Relaxed structures from a DFT study of benzene adsorbed on Si0.5Ge0.5(100)-(2×1), with one H on each dimer atom

They can include metastable forms and reference structures, such as a clean host or a free molecule. Learned potentials proposed many of the starting structures, and made any amorphous part.

A slab (C6Ge28H30Si28), relaxed in r2SCAN+rVV10 with the first 32 atoms held:
92
Lattice="11.0667 0 0 0 11.0667 0 0 0 32" pbc="T T F"
H 3.598 0.842 5.015
H 9.121 0.841 5.006
H 4.704 1.916 5.021
H 10.257 1.954 5.036
H 0.807 3.582 5.037
H 6.372 3.599 5.017
H 1.93 4.685 5.029
H 7.483 4.721 5.046
H 9.133 6.326 5.044
H 3.584 6.371 5
H 4.724 7.489 5.036
H 10.237 7.505 5.044
H 0.831 9.102 5.049
H 6.342 9.119 5.042
H 1.928 10.234 5.017
H 7.467 10.225 5.018
Ge 2.767 0 5.959
Ge 8.3 0 5.959
Si 0 2.767 5.959
Ge 5.533 2.767 5.959
Ge 2.767 5.533 5.959
Si 8.3 5.533 5.959
Si 0 8.3 5.959
Si 5.533 8.3 5.959
Si 1.383 1.383 7.343
Ge 6.917 1.383 7.343
Si 4.15 4.15 7.343
Ge 9.683 4.15 7.343
Si 1.383 6.917 7.343
Si 6.917 6.917 7.343
Ge 4.15 9.683 7.343
Ge 9.683 9.683 7.343
Si 2.725 2.806 8.675
Si 0.052 5.512 8.702
Ge 5.533 5.533 8.721
Ge 2.754 8.276 8.741
Si 8.258 8.304 8.689
Si 5.55 11.048 8.715
Ge 11.064 0.046 8.761
Ge 8.331 2.74 8.787
Ge 4.12 1.385 9.987
Ge 9.668 6.9 9.983
Si 1.368 4.128 10.136
Si 6.932 4.162 10.062
Si 1.395 9.7 10.054
Si 9.713 1.398 10.229
Ge 4.163 6.919 10.222
Ge 6.906 9.669 10.17
Ge 5.531 2.779 11.372
Si 8.285 5.543 11.351
Ge 11.051 8.325 11.362
Si 2.77 11.053 11.352
Si 0.034 2.764 11.578
Ge 2.73 5.491 11.616
Si 5.539 8.307 11.639
Ge 8.338 11.061 11.64
Si 1.458 1.284 12.811
Si 6.992 6.835 12.832
Si 4.083 9.775 12.839
Ge 6.828 1.443 12.939
Ge 9.63 4.237 12.851
Ge 1.285 6.986 12.925
Si 9.779 9.607 12.914
Ge 4.226 4.084 12.959
Si 4.991 0.461 14.112
Ge 3.25 2.177 14.139
Si 6.066 5.091 14.118
Si 10.522 6.051 14.132
Ge 8.793 7.779 14.119
Ge 2.265 8.876 14.122
Si 0.51 10.592 14.069
Ge 7.772 3.334 14.165
H 5.335 0.048 15.506
H 5.734 5.551 15.49
H 10.864 5.655 15.531
H 8.364 8.146 15.549
H 0.169 11.009 15.462
H 2.788 2.488 15.57
H 8.198 2.985 15.6
H 2.664 8.537 15.568
H 2.888 4.357 17.231
H 4.648 2.623 17.39
C 3.896 4.632 17.52
C 4.885 3.659 17.607
H 3.428 6.718 17.734
C 4.2 5.96 17.802
H 6.948 3.253 18.049
C 6.178 4.013 17.977
C 5.494 6.314 18.166
C 6.483 5.341 18.254
H 5.732 7.35 18.379
H 7.492 5.617 18.539

A slab (C6Ge28H30Si28), relaxed in r2SCAN+rVV10 with the first 32 atoms held:
92
Lattice="11.0667 0 0 0 11.0667 0 0 0 32" pbc="T T F"
H 3.598 0.842 5.015
H 9.121 0.841 5.006
H 4.704 1.916 5.021
H 10.257 1.954 5.036
H 0.807 3.582 5.037
H 6.372 3.599 5.017
H 1.93 4.685 5.029
H 7.483 4.721 5.046
H 9.133 6.326 5.044
H 3.584 6.371 5
H 4.724 7.489 5.036
H 10.237 7.505 5.044
H 0.831 9.102 5.049
H 6.342 9.119 5.042
H 1.928 10.234 5.017
H 7.467 10.225 5.018
Ge 2.767 0 5.959
Ge 8.3 0 5.959
Si 0 2.767 5.959
Ge 5.533 2.767 5.959
Ge 2.767 5.533 5.959
Si 8.3 5.533 5.959
Si 0 8.3 5.959
Si 5.533 8.3 5.959
Si 1.383 1.383 7.343
Ge 6.917 1.383 7.343
Si 4.15 4.15 7.343
Ge 9.683 4.15 7.343
Si 1.383 6.917 7.343
Si 6.917 6.917 7.343
Ge 4.15 9.683 7.343
Ge 9.683 9.683 7.343
Si 2.724 2.807 8.675
Si 0.051 5.513 8.701
Ge 5.534 5.533 8.722
Ge 2.754 8.276 8.741
Si 8.259 8.303 8.689
Si 5.55 11.048 8.714
Ge 11.064 0.045 8.761
Ge 8.331 2.741 8.788
Ge 4.12 1.386 9.984
Ge 9.668 6.899 9.984
Si 1.367 4.129 10.136
Si 6.932 4.162 10.063
Si 1.395 9.699 10.054
Si 9.714 1.399 10.23
Ge 4.162 6.918 10.222
Ge 6.906 9.669 10.169
Si 2.77 11.055 11.349
Ge 5.53 2.778 11.371
Si 8.284 5.544 11.354
Ge 11.052 8.324 11.364
Si 0.034 2.767 11.579
Ge 2.729 5.491 11.618
Si 5.539 8.305 11.637
Ge 8.338 11.061 11.638
Si 1.458 1.285 12.81
Si 6.99 6.836 12.835
Si 4.083 9.776 12.832
Ge 6.829 1.443 12.937
Ge 9.629 4.237 12.856
Ge 1.286 6.987 12.93
Si 9.777 9.607 12.913
Ge 4.223 4.08 12.959
Si 4.993 0.456 14.107
Ge 3.253 2.17 14.138
Si 6.06 5.09 14.116
Si 10.522 6.053 14.135
Ge 8.793 7.782 14.12
Ge 2.264 8.884 14.116
Si 0.507 10.596 14.064
Ge 7.767 3.335 14.166
H 5.336 0.041 15.501
H 5.731 5.539 15.493
H 10.865 5.657 15.534
H 8.363 8.15 15.55
H 0.171 11.009 15.459
H 2.801 2.467 15.575
H 8.176 2.991 15.609
H 2.666 8.568 15.566
H 2.597 4.31 17.033
H 2.736 6.774 17.137
C 3.513 4.785 17.364
C 3.591 6.172 17.424
H 4.546 2.929 17.681
C 4.607 4.01 17.732
C 4.763 6.785 17.851
H 4.825 7.866 17.89
C 5.777 4.623 18.167
C 5.856 6.01 18.226
H 6.63 4.019 18.455
H 6.769 6.488 18.56

A slab (C6Ge28H30Si28), relaxed in r2SCAN+rVV10 with the first 32 atoms held:
92
Lattice="11.0667 0 0 0 11.0667 0 0 0 32" pbc="T T F"
H 3.598 0.842 5.015
H 9.121 0.841 5.006
H 4.704 1.916 5.021
H 10.257 1.954 5.036
H 0.807 3.582 5.037
H 6.372 3.599 5.017
H 1.93 4.685 5.029
H 7.483 4.721 5.046
H 9.133 6.326 5.044
H 3.584 6.371 5
H 4.724 7.489 5.036
H 10.237 7.505 5.044
H 0.831 9.102 5.049
H 6.342 9.119 5.042
H 1.928 10.234 5.017
H 7.467 10.225 5.018
Ge 2.767 0 5.959
Ge 8.3 0 5.959
Si 0 2.767 5.959
Ge 5.533 2.767 5.959
Ge 2.767 5.533 5.959
Si 8.3 5.533 5.959
Si 0 8.3 5.959
Si 5.533 8.3 5.959
Si 1.383 1.383 7.343
Ge 6.917 1.383 7.343
Si 4.15 4.15 7.343
Ge 9.683 4.15 7.343
Si 1.383 6.917 7.343
Si 6.917 6.917 7.343
Ge 4.15 9.683 7.343
Ge 9.683 9.683 7.343
Si 2.724 2.808 8.675
Si 0.051 5.513 8.702
Ge 5.534 5.533 8.721
Ge 2.754 8.276 8.741
Si 8.259 8.303 8.689
Si 5.55 11.048 8.714
Ge 11.064 0.045 8.761
Ge 8.331 2.74 8.787
Ge 4.12 1.386 9.983
Ge 9.668 6.9 9.986
Si 1.367 4.13 10.136
Si 6.933 4.162 10.062
Si 1.395 9.699 10.054
Si 9.715 1.399 10.229
Ge 4.163 6.918 10.222
Ge 6.906 9.668 10.168
Si 2.77 11.056 11.348
Ge 5.532 2.777 11.369
Si 8.284 5.543 11.354
Ge 11.054 8.324 11.365
Si 0.035 2.767 11.579
Ge 2.73 5.491 11.619
Si 5.54 8.305 11.637
Ge 8.339 11.06 11.636
Si 1.459 1.286 12.81
Si 6.991 6.835 12.836
Si 4.084 9.777 12.83
Ge 6.831 1.442 12.935
Ge 9.631 4.238 12.855
Ge 1.288 6.987 12.934
Si 9.778 9.607 12.912
Ge 4.225 4.079 12.957
Si 4.997 0.455 14.106
Ge 3.257 2.169 14.138
Si 6.063 5.086 14.114
Si 10.523 6.052 14.137
Ge 8.794 7.782 14.12
Ge 2.265 8.888 14.116
Si 0.507 10.597 14.063
Ge 7.771 3.332 14.164
H 5.34 0.038 15.498
H 5.732 5.524 15.495
H 10.862 5.655 15.536
H 8.366 8.151 15.55
H 0.171 11.011 15.458
H 2.814 2.471 15.576
H 8.181 2.988 15.606
H 2.668 8.579 15.566
H 2.554 6.689 16.975
H 2.618 4.226 17.122
C 3.45 6.193 17.328
C 3.486 4.806 17.41
H 4.535 8.023 17.632
C 4.561 6.941 17.701
H 4.663 3.082 17.919
C 4.635 4.164 17.862
C 5.743 4.913 18.242
C 5.707 6.301 18.162
H 6.573 6.883 18.454
H 6.638 4.414 18.596
